Relaxed structures from a DFT study of P at the Σ11 (113)[1-10] symmetric tilt grain boundary in fcc Ir

They can include metastable forms and reference structures, such as a clean host or a free molecule. Learned potentials proposed many of the starting structures, and made any amorphous part.

A bicrystal and its third vector (Ir153P), relaxed in r2SCAN:
154
Lattice="9.5158 -4.5086 0.0004 0 9.0173 -0.0007 0.0002 -0.0019 25.7371" pbc="T T T"
Ir 7.477 -2.276 0.001
Ir 0.68 2.233 0
Ir 3.399 2.233 0
Ir 6.118 2.233 0
Ir 8.839 2.233 -0.001
Ir 2.04 6.741 -0.001
Ir 4.757 6.742 -0.001
Ir 2.04 0.204 1.292
Ir 4.759 0.204 1.291
Ir 7.478 0.205 1.291
Ir 0.68 4.714 1.291
Ir 3.4 4.714 1.291
Ir 6.118 4.713 1.291
Ir 8.837 4.713 1.291
Ir 6.12 -1.836 2.344
Ir 8.837 -1.838 2.341
Ir 2.04 2.671 2.34
Ir 4.759 2.671 2.34
Ir 7.475 2.672 2.343
Ir 0.68 7.179 2.34
Ir 3.4 7.179 2.34
Ir 0.68 0.62 3.554
Ir 3.4 0.62 3.554
Ir 6.118 0.621 3.558
Ir 8.837 0.62 3.556
Ir 2.04 5.129 3.556
Ir 4.758 5.129 3.556
Ir 7.478 5.13 3.558
Ir 4.758 -1.438 4.694
Ir 7.484 -1.438 4.702
Ir 0.684 3.072 4.693
Ir 3.396 3.072 4.692
Ir 6.112 3.071 4.702
Ir 8.838 3.071 4.694
Ir 2.04 7.58 4.694
Ir 8.839 -3.483 5.86
Ir 2.04 1.025 5.865
Ir 4.757 1.025 5.859
Ir 7.479 1.024 5.86
Ir 0.681 5.533 5.866
Ir 3.398 5.533 5.867
Ir 6.117 5.533 5.86
Ir 3.4 -1.028 7.018
Ir 6.118 -1.029 7.012
Ir 8.838 -1.026 7.016
Ir 2.04 3.483 7.023
Ir 4.757 3.483 7.016
Ir 7.477 3.48 7.011
Ir 0.68 7.99 7.016
Ir 7.478 -3.074 8.181
Ir 0.686 1.441 8.185
Ir 3.394 1.44 8.185
Ir 6.117 1.434 8.181
Ir 8.836 1.44 8.184
Ir 4.759 5.949 8.184
Ir 2.04 5.954 8.191
Ir 2.04 -0.619 9.328
Ir 4.761 -0.611 9.31
Ir 7.475 -0.619 9.315
Ir 0.689 3.88 9.335
Ir 3.392 3.88 9.335
Ir 6.121 3.89 9.314
Ir 8.835 3.899 9.309
Ir 6.111 -2.671 10.532
Ir 8.847 -2.664 10.529
Ir 4.748 1.844 10.528
Ir 7.485 1.838 10.531
Ir 2.04 1.861 10.579
Ir 0.68 6.327 10.562
Ir 3.399 6.325 10.563
P 2.035 4.564 11.467
Ir 0.665 -0.203 11.578
Ir 3.415 -0.203 11.578
Ir 6.116 -0.2 11.579
Ir 8.817 -0.239 11.589
Ir 4.781 4.27 11.588
Ir 7.48 4.308 11.578
Ir 4.768 -2.245 12.88
Ir 7.469 -2.246 12.874
Ir 0.642 2.221 12.873
Ir 3.439 2.221 12.873
Ir 6.128 2.262 12.873
Ir 8.828 2.264 12.879
Ir 2.04 6.865 12.894
Ir 2.04 4.321 13.827
Ir 0.671 -0.196 14.167
Ir 3.41 -0.196 14.167
Ir 6.118 -0.205 14.163
Ir 8.845 -0.208 14.154
Ir 4.751 4.3 14.153
Ir 7.479 4.304 14.163
Ir 6.117 -2.678 15.21
Ir 8.842 -2.667 15.223
Ir 4.755 1.841 15.222
Ir 7.479 1.83 15.21
Ir 2.04 1.864 15.173
Ir 0.69 6.333 15.19
Ir 3.39 6.333 15.191
Ir 2.04 -0.627 16.417
Ir 4.754 -0.629 16.422
Ir 7.476 -0.623 16.419
Ir 0.695 3.886 16.402
Ir 3.386 3.886 16.402
Ir 6.12 3.886 16.418
Ir 8.842 3.88 16.421
Ir 8.841 1.434 17.55
Ir 2.04 5.939 17.543
Ir 4.756 5.943 17.55
Ir 7.481 -3.076 17.56
Ir 0.686 1.436 17.553
Ir 3.394 1.436 17.553
Ir 6.116 1.432 17.559
Ir 3.399 -1.03 18.724
Ir 6.118 -1.029 18.723
Ir 8.845 -1.027 18.712
Ir 2.04 3.482 18.713
Ir 4.752 3.482 18.711
Ir 7.479 3.479 18.723
Ir 0.681 7.987 18.723
Ir 8.839 -3.488 19.879
Ir 2.04 1.022 19.874
Ir 4.757 1.021 19.878
Ir 7.478 1.02 19.875
Ir 0.681 5.53 19.873
Ir 3.399 5.53 19.874
Ir 6.118 5.529 19.875
Ir 4.76 -1.442 21.044
Ir 7.484 -1.441 21.034
Ir 0.682 3.068 21.044
Ir 3.398 3.068 21.044
Ir 6.112 3.068 21.033
Ir 8.837 3.066 21.043
Ir 2.04 7.576 21.044
Ir 0.68 0.616 22.182
Ir 3.4 0.616 22.182
Ir 6.118 0.617 22.18
Ir 8.838 0.617 22.181
Ir 2.04 5.126 22.181
Ir 4.759 5.126 22.181
Ir 7.478 5.126 22.18
Ir 6.12 -1.841 23.397
Ir 8.837 -1.841 23.397
Ir 2.04 2.667 23.397
Ir 4.759 2.667 23.397
Ir 7.477 2.668 23.397
Ir 0.68 7.176 23.396
Ir 3.4 7.176 23.397
Ir 2.04 0.201 24.446
Ir 4.76 0.2 24.445
Ir 7.479 0.201 24.446
Ir 0.68 4.71 24.445
Ir 3.401 4.71 24.446
Ir 6.118 4.71 24.446
Ir 8.836 4.709 24.445

A bicrystal and its third vector (Ir65P), relaxed in r2SCAN:
66
Lattice="4.0782 -4.5086 0.0032 4.0782 4.5086 -0.0014 0.0057 -0.013 25.7298" pbc="T T T"
Ir 6.125 2.235 -0.002
Ir 2.048 0.216 1.29
Ir 4.765 0.209 1.288
Ir 7.487 0.209 1.289
Ir 3.406 -1.831 2.339
Ir 6.126 -1.83 2.343
Ir 4.769 2.678 2.341
Ir 0.687 0.624 3.553
Ir 3.406 0.623 3.551
Ir 6.125 0.63 3.556
Ir 2.043 -1.428 4.713
Ir 4.765 -1.433 4.687
Ir 3.403 3.075 4.688
Ir 3.408 -3.478 5.858
Ir 2.05 1.033 5.862
Ir 4.765 1.031 5.859
Ir 3.404 -1.02 7.007
Ir 6.123 -1.015 7.013
Ir 4.765 3.486 7.009
Ir 4.775 -3.063 8.18
Ir 3.403 1.448 8.193
Ir 6.134 1.43 8.207
Ir 2.035 -0.609 9.318
Ir 4.774 -0.607 9.296
Ir 7.506 -0.602 9.301
Ir 3.421 -2.674 10.515
Ir 4.813 1.841 10.561
Ir 2.061 1.936 10.591
Ir 0.659 -0.209 11.565
Ir 3.381 -0.206 11.567
P 5.708 -0.406 11.656
Ir 4.702 -2.318 12.872
Ir 2.043 -2.194 12.896
Ir 3.467 2.227 12.882
Ir 6.128 -0.188 13.961
Ir 0.684 -0.212 14.15
Ir 3.418 -0.207 14.166
Ir 3.409 -2.694 15.202
Ir 2.059 1.826 15.192
Ir 4.776 1.819 15.203
Ir 2.053 -0.635 16.411
Ir 4.79 -0.643 16.399
Ir 7.484 -0.639 16.407
Ir 4.774 -3.089 17.546
Ir 3.413 1.421 17.539
Ir 6.133 1.416 17.547
Ir 3.425 -1.043 18.703
Ir 6.137 -1.043 18.713
Ir 4.773 3.464 18.707
Ir 3.418 -3.504 19.868
Ir 2.057 1.004 19.866
Ir 4.773 1.005 19.865
Ir 2.056 -1.454 21.023
Ir 4.776 -1.459 21.037
Ir 3.414 3.05 21.035
Ir 0.697 0.599 22.172
Ir 3.417 0.599 22.171
Ir 6.135 0.601 22.171
Ir 3.415 -1.857 23.387
Ir 6.134 -1.858 23.389
Ir 4.775 2.651 23.386
Ir 2.056 0.184 24.437
Ir 4.774 0.184 24.436
Ir 7.495 0.185 24.436
Ir 4.773 -2.283 25.729
Ir 3.412 2.225 25.724
